Relaxed structures: P-6m2 WC(10-10) on R-3m SrCN2(01-12)

8 cells of WC(10-10) on 3 of SrCN2(01-12), with [0001] along [01-1-1]; the film is strained by +2.0% and −2.3% in the plane and +0.2% along its normal. The learned potential PET-MAD placed the film on the substrate, for up to three pairs of terminations. DFT then relaxed up to 6 Å on each side of the interface, with the rest of the substrate held and the rest of the film rigid, and the same atoms of each slab alone.

The interface (58 C, 36 N, 18 Sr and 40 W atoms), relaxed in r2SCAN+rVV10:
152
Lattice="0 5.533 0 -11.8565 0 0 0 0 43.2" pbc="T T F"
N -11.855 2.302 6.989
N -7.903 2.302 6.989
N -3.95 2.302 6.989
C -11.854 1.136 7.342
C -7.902 1.136 7.342
C -3.95 1.136 7.342
Sr -9.877 3.843 7.386
Sr -5.925 3.843 7.386
Sr -1.973 3.843 7.386
N -11.853 5.491 7.725
N -7.901 5.491 7.725
N -3.949 5.491 7.725
N -9.881 3.756 9.949
N -5.929 3.756 9.949
N -1.977 3.756 9.949
C -9.882 2.625 10.425
C -5.929 2.625 10.425
C -1.977 2.625 10.425
Sr -7.904 5.396 10.386
Sr -3.952 5.396 10.386
Sr 0.001 5.396 10.386
N -9.881 1.496 10.905
N -5.929 1.496 10.905
N -1.977 1.496 10.905
N -7.904 5.188 13.018
N -3.952 5.188 13.018
N 0 5.188 13.018
Sr -9.88 1.298 13.527
Sr -5.928 1.298 13.527
Sr -1.976 1.298 13.527
C -7.904 4.065 13.527
C -3.952 4.065 13.527
C 0 4.065 13.527
N -7.904 2.942 14.035
N -3.952 2.942 14.035
N 0 2.942 14.035
N -9.88 1.066 16.137
N -5.928 1.066 16.137
N -1.976 1.066 16.137
Sr -7.904 2.71 16.645
Sr -3.952 2.71 16.645
Sr 0 2.71 16.645
C -9.88 5.476 16.645
C -5.928 5.476 16.645
C -1.976 5.476 16.645
N -9.88 4.354 17.153
N -5.928 4.354 17.153
N -1.976 4.354 17.153
N -3.951 2.442 19.278
N -11.833 2.542 19.258
N -7.926 2.543 19.258
Sr -5.935 4.131 19.739
Sr -1.967 4.132 19.738
C -7.838 1.42 19.757
C -3.951 1.35 19.842
C -0.064 1.42 19.757
Sr -9.879 4.27 19.764
N -7.747 0.298 20.251
N -0.154 0.298 20.251
N -3.95 0.254 20.407
N -5.962 3.783 22.338
N -1.937 3.781 22.337
N -9.877 4.154 22.319
N -9.877 1.705 22.382
C -9.877 2.919 22.384
Sr -11.759 0.18 22.919
Sr -7.994 0.18 22.919
Sr -3.947 5.429 22.957
C -5.757 2.881 23.11
C -2.133 2.878 23.109
N -5.522 1.881 23.84
N -2.358 1.877 23.84
C -5.436 1.966 25.338
C -2.442 1.966 25.339
C -11.363 1.956 25.505
C -8.372 1.955 25.504
C -11.357 4.74 25.522
C -8.378 4.739 25.522
C -5.412 4.752 25.518
C -2.467 4.752 25.518
W -9.868 0.588 26.197
W -6.928 0.579 26.218
W -3.939 0.565 26.218
W -0.951 0.579 26.218
W -9.868 3.351 26.178
W -6.934 3.367 26.189
W -3.939 3.387 26.182
W -0.945 3.367 26.189
C -9.867 1.975 27.879
C -6.898 1.975 27.877
C -3.939 1.978 27.857
C -0.981 1.976 27.877
C -9.867 4.733 27.885
C -6.902 4.734 27.891
C -3.939 4.731 27.879
C -0.977 4.734 27.892
W -11.352 0.589 28.716
W -8.383 0.589 28.716
W -5.421 0.589 28.717
W -2.457 0.589 28.717
W -11.352 3.355 28.713
W -8.383 3.355 28.713
W -5.421 3.354 28.714
W -2.458 3.354 28.714
C -11.348 1.971 30.395
C -8.384 1.971 30.395
C -5.42 1.971 30.395
C -2.456 1.971 30.395
C -11.348 4.738 30.395
C -8.384 4.738 30.395
C -5.42 4.738 30.395
C -2.456 4.738 30.395
W -9.869 0.59 31.231
W -6.905 0.59 31.231
W -3.941 0.59 31.231
W -0.977 0.59 31.231
W -9.869 3.356 31.231
W -6.905 3.356 31.231
W -3.941 3.356 31.231
W -0.977 3.356 31.231
C -9.871 1.972 32.914
C -6.907 1.972 32.914
C -3.942 1.972 32.914
C -0.978 1.972 32.914
C -9.871 4.739 32.914
C -6.907 4.739 32.914
C -3.942 4.739 32.914
C -0.978 4.739 32.914
W -11.353 0.591 33.764
W -8.389 0.591 33.764
W -5.425 0.591 33.764
W -2.461 0.591 33.764
W -11.353 3.358 33.764
W -8.389 3.358 33.764
W -5.425 3.358 33.764
W -2.461 3.358 33.764
C -11.36 1.972 35.475
C -8.396 1.972 35.475
C -5.431 1.972 35.475
C -2.467 1.972 35.475
C -11.36 4.738 35.475
C -8.396 4.738 35.475
C -5.431 4.738 35.475
C -2.467 4.738 35.475
W -9.878 0.59 36.198
W -6.914 0.59 36.198
W -3.95 0.59 36.198
W -0.985 0.59 36.198
W -9.878 3.356 36.198
W -6.914 3.356 36.198
W -3.95 3.356 36.198
W -0.985 3.356 36.198

The strained slab of P-6m2 WC(10-10) alone (40 C and 40 W atoms), relaxed in r2SCAN+rVV10:
80
Lattice="0 5.533 0 -11.8565 0 0 0 0 24" pbc="T T F"
C -11.348 1.984 6.667
C -8.384 1.984 6.667
C -5.42 1.984 6.667
C -2.455 1.984 6.667
C -11.348 4.75 6.667
C -8.384 4.75 6.667
C -5.42 4.75 6.667
C -2.455 4.75 6.667
W -9.866 0.601 7.28
W -6.902 0.601 7.281
W -3.938 0.601 7.28
W -0.974 0.601 7.28
W -9.866 3.367 7.28
W -6.902 3.367 7.28
W -3.938 3.367 7.28
W -0.974 3.367 7.28
C -9.866 1.984 8.994
C -6.902 1.984 8.994
C -3.938 1.984 8.994
C -0.974 1.984 8.994
C -9.866 4.75 8.994
C -6.902 4.75 8.994
C -3.938 4.75 8.994
C -0.974 4.75 8.994
W -11.348 0.601 9.819
W -8.384 0.601 9.819
W -5.42 0.601 9.819
W -2.455 0.601 9.819
W -11.348 3.367 9.819
W -8.384 3.367 9.819
W -5.42 3.367 9.819
W -2.455 3.367 9.819
C -11.347 1.983 11.499
C -8.383 1.983 11.499
C -5.418 1.983 11.499
C -2.454 1.983 11.499
C -11.347 4.75 11.499
C -8.383 4.75 11.499
C -5.418 4.75 11.499
C -2.454 4.75 11.499
W -9.867 0.602 12.334
W -6.903 0.602 12.334
W -3.939 0.602 12.334
W -0.975 0.602 12.334
W -9.867 3.369 12.334
W -6.903 3.369 12.334
W -3.939 3.369 12.334
W -0.975 3.369 12.334
C -9.869 1.984 14.018
C -6.905 1.984 14.018
C -3.941 1.984 14.018
C -0.977 1.984 14.018
C -9.869 4.751 14.018
C -6.905 4.751 14.018
C -3.941 4.751 14.018
C -0.977 4.751 14.018
W -11.352 0.603 14.868
W -8.387 0.603 14.868
W -5.423 0.603 14.868
W -2.459 0.603 14.868
W -11.352 3.37 14.868
W -8.387 3.37 14.868
W -5.423 3.37 14.868
W -2.459 3.37 14.868
C -11.358 1.984 16.578
C -8.394 1.984 16.578
C -5.43 1.984 16.578
C -2.466 1.984 16.578
C -11.358 4.75 16.578
C -8.394 4.75 16.578
C -5.43 4.75 16.578
C -2.466 4.75 16.578
W -9.876 0.602 17.302
W -6.912 0.602 17.302
W -3.948 0.602 17.302
W -0.984 0.602 17.302
W -9.876 3.368 17.302
W -6.912 3.368 17.302
W -3.948 3.368 17.302
W -0.984 3.368 17.302
